Relaxed surfaces of CuCdAlTe3 (Cm)

Miller indices refer to the conventional cell with roughly a = 14.6 Å, b = 4.4 Å, c = 6.3 Å, beta = 115.3°. A slab's termination, or an adsorbate's site, needn't be the most stable one. Unless it was free, the lattice is the bulk crystal's, which may come from another functional.

A (010) slab (5 Al, 5 Cd, 5 Cu and 15 Te atoms), relaxed in r2SCAN+rVV10:
30
Lattice="6.1516 0 0 0.0291 12.9265 0 0 0 22.974" pbc="T T F"
Te 4.433 6.529 6.833
Te 4.715 10.716 6.761
Te 4.356 1.941 7.018
Cd 5.725 4.222 7.68
Al 5.65 8.562 7.723
Cu 5.696 12.833 7.705
Cd 3.209 10.868 9.123
Al 3.041 2.049 9.249
Cu 3.375 6.506 9.183
Te 1.394 0.046 9.341
Te 1.823 4.386 9.272
Te 1.555 8.45 9.328
Te 4.548 1.983 11.487
Cd 0.087 4.287 11.487
Te 4.536 6.544 11.487
Al 0.021 8.56 11.487
Te 4.783 10.755 11.487
Cu 0.061 12.896 11.487
Te 1.394 0.046 13.633
Te 1.555 8.45 13.646
Al 3.041 2.049 13.725
Te 1.823 4.386 13.702
Cu 3.375 6.506 13.791
Cd 3.209 10.868 13.851
Cd 5.725 4.222 15.293
Al 5.65 8.562 15.251
Cu 5.696 12.833 15.269
Te 4.356 1.941 15.956
Te 4.433 6.529 16.141
Te 4.715 10.716 16.213

A (010) slab (8 Al, 8 Cd, 8 Cu and 24 Te atoms), relaxed in r2SCAN+rVV10 with the first 12 atoms held:
48
Lattice="6.1516 0 0 0.0291 12.9265 0 0 0 29.4194" pbc="T T F"
Te 1.336 0.058 13.635
Al 2.917 2.066 13.635
Te 1.663 4.315 13.635
Cu 3.08 6.464 13.635
Te 1.407 8.431 13.635
Cd 2.995 10.754 13.635
Cu 6.141 0.001 15.784
Te 4.468 1.967 15.784
Cd 6.057 4.29 15.784
Te 4.427 6.521 15.784
Al 6.007 8.529 15.784
Te 4.754 10.778 15.784
Te 4.347 6.507 6.737
Te 4.617 10.686 6.725
Te 4.269 1.914 6.991
Cd 5.63 4.211 7.629
Al 5.524 8.525 7.712
Cu 5.596 12.798 7.685
Cu 3.295 6.514 9.081
Cd 3.077 10.836 9.06
Al 2.931 2.039 9.204
Te 1.728 4.383 9.224
Te 1.292 0.034 9.328
Te 1.429 8.422 9.329
Te 4.455 1.971 11.446
Cd 6.101 4.297 11.419
Te 4.388 6.524 11.407
Te 4.696 10.773 11.399
Al 6.01 8.537 11.485
Cu 6.136 12.907 11.493
Al 2.919 2.074 17.935
Cu 3.046 6.443 17.926
Te 1.297 0.06 18.012
Te 1.605 4.31 18.02
Te 1.394 8.435 17.974
Cd 3.04 10.76 18.001
Te 4.491 1.959 20.091
Te 4.382 6.497 20.092
Al 6.021 8.502 20.216
Te 4.818 10.846 20.196
Cu 0.205 0.051 20.339
Cd 6.138 4.373 20.36
Al 2.434 2.062 21.707
Cu 2.506 6.335 21.735
Cd 2.569 10.675 21.79
Te 1.208 8.378 22.429
Te 1.257 0.044 22.682
Te 1.526 4.223 22.694
